Relaxed surfaces of Zn3Mg2SeS4 (I-4m2)

Miller indices refer to the conventional cell with roughly a = 3.9 Å, c = 27.8 Å. A slab's termination, or an adsorbate's site, needn't be the most stable one. Unless it was free, the lattice is the bulk crystal's, which may come from another functional.

A (1 1 10) slab (12 Mg, 24 S, 6 Se and 18 Zn atoms), relaxed in r2SCAN+rVV10:
60
Lattice="5.5306 0 0 0 19.5774 0 0 0 24.2276" pbc="T T F"
Se 4.1 9.839 6.951
S 4.219 1.882 7.11
S 4.041 5.909 7.102
S 4.252 13.667 7.114
S 4.077 17.682 7.172
Mg 5.288 3.943 7.552
Zn 5.115 7.817 7.632
Mg 5.327 15.716 7.589
Zn 5.298 11.753 7.667
Zn 5.216 19.543 7.722
Mg 2.824 1.934 9.077
Zn 2.81 5.841 9.055
Zn 2.878 9.831 9.05
Mg 2.863 13.718 9.087
Zn 2.858 17.612 9.136
S 1.449 3.942 9.24
Se 1.434 7.853 9.153
S 1.48 11.715 9.174
S 1.449 19.504 9.19
S 1.484 15.717 9.279
S 4.219 9.777 11.023
S 4.191 1.982 11.135
Zn 0.046 3.883 11.146
Se 4.195 5.894 11.094
S 4.214 13.772 11.148
S 4.236 17.57 11.07
Mg 0.078 0 11.213
Zn 0.079 7.884 11.189
Mg 0.08 11.777 11.18
Zn 0.084 15.663 11.185
Zn 2.844 1.928 13.039
Mg 2.843 9.812 13.015
Zn 2.849 13.727 13.042
Mg 2.845 17.613 13.048
Se 1.43 3.919 13.133
Zn 2.811 5.929 13.081
S 1.425 7.83 13.093
S 1.449 15.618 13.08
S 1.453 0.035 13.205
S 1.47 11.82 13.157
S 4.25 13.673 14.949
S 4.215 5.87 14.988
S 4.215 9.885 15.037
Se 4.199 1.96 15.074
Zn 0.093 11.778 15.091
Mg 0.098 15.672 15.141
S 4.246 17.675 15.053
Zn 0.045 3.971 15.172
Mg 0.058 7.879 15.15
Zn 0.112 19.559 15.177
Zn 2.451 9.847 16.505
Zn 2.35 1.996 16.596
Mg 2.561 13.673 16.639
Zn 2.532 17.637 16.56
Mg 2.523 5.87 16.676
S 1.276 3.904 17.126
S 1.454 7.931 17.118
S 1.311 11.708 17.055
S 1.487 15.723 17.114
Se 1.334 19.551 17.277

A (100) slab (12 Mg, 24 S, 6 Se and 18 Zn atoms), relaxed in r2SCAN+rVV10:
60
Lattice="3.9107 0 0 0 27.7202 0 0 0 24.0968" pbc="T T F"
S 1.955 23.526 6.921
S 1.955 1.34 7.047
Se 1.955 6.98 7.028
S 1.955 17.966 7.006
S 1.955 12.591 7.102
Zn 0 22.5 7.44
Mg 0 16.761 7.481
Zn 0 0.342 7.622
Mg 0 11.386 7.569
Zn 0 5.871 7.775
Zn 1.955 19.22 8.926
Mg 1.955 24.907 8.913
Mg 1.955 2.724 9.035
Se 0 20.684 9.005
Zn 1.955 8.294 9.078
Zn 1.955 13.748 9.101
S 0 26.341 9.125
S 0 9.607 9.186
S 0 15.058 9.175
S 0 4.158 9.264
S 1.955 23.464 10.913
S 1.955 1.25 11.013
S 1.955 17.982 10.97
Zn 0 22.15 10.963
Se 1.955 6.912 11.128
S 1.955 12.458 11.097
Mg 0 16.531 11.117
Zn 0 27.651 11.091
Zn 0 5.463 11.242
Mg 0 11.006 11.206
Zn 1.955 19.323 12.855
Mg 1.955 24.866 12.891
Mg 1.955 2.671 12.98
Zn 1.955 13.791 13.006
Se 0 20.772 12.969
S 0 26.318 13
S 0 4.122 13.127
Zn 1.955 8.29 13.133
S 0 15.11 13.084
S 0 9.603 13.184
S 1.955 18.018 14.833
S 1.955 1.198 14.922
S 1.955 23.467 14.911
S 1.955 12.481 14.972
Zn 0 22.154 15.019
Zn 0 27.608 14.996
Se 1.955 6.823 15.092
Mg 0 16.584 15.062
Zn 0 5.36 15.171
Mg 0 11.047 15.184
Zn 1.955 19.732 16.322
Zn 1.955 14.202 16.475
Mg 1.955 25.246 16.528
Mg 1.955 2.901 16.616
Zn 1.955 8.639 16.657
S 0 15.2 17.05
S 0 26.451 16.995
S 0 4.105 17.091
Se 0 20.84 17.069
S 0 9.666 17.176

A (101) slab (6 Mg, 12 S, 3 Se and 9 Zn atoms), relaxed in r2SCAN+rVV10 with the first 10 atoms held:
30
Lattice="3.9107 0 0 -1.9554 13.9974 0 0 0 25.3522" pbc="T T F"
Zn 1.955 13.451 11.032
S 1.955 0.743 11.214
Zn 0 4.888 11.799
Se 1.955 6.316 12
Mg 0 10.462 12.585
S 1.955 11.889 12.787
Mg 1.955 1.897 13.352
S 0 3.326 13.553
Zn 1.955 7.47 14.138
S 0 8.759 14.32
S 1.955 1.448 7.214
Zn 0 0.423 7.606
Se 1.955 6.999 7.902
Zn 0 5.784 8.459
S 1.955 12.445 8.787
Mg 0 11.147 9.089
Mg 1.955 2.468 9.454
S 0 3.87 9.674
Zn 1.955 7.907 10.18
S 0 9.239 10.417
S 1.955 0.174 15.028
Zn 1.955 12.844 15.035
Zn 0 4.299 15.783
Se 1.955 5.736 15.849
Mg 0 10.011 16.58
S 1.955 11.379 16.702
Mg 1.955 1.62 16.948
S 0 2.79 17.5
Zn 1.955 7.35 17.657
S 0 8.247 18.289
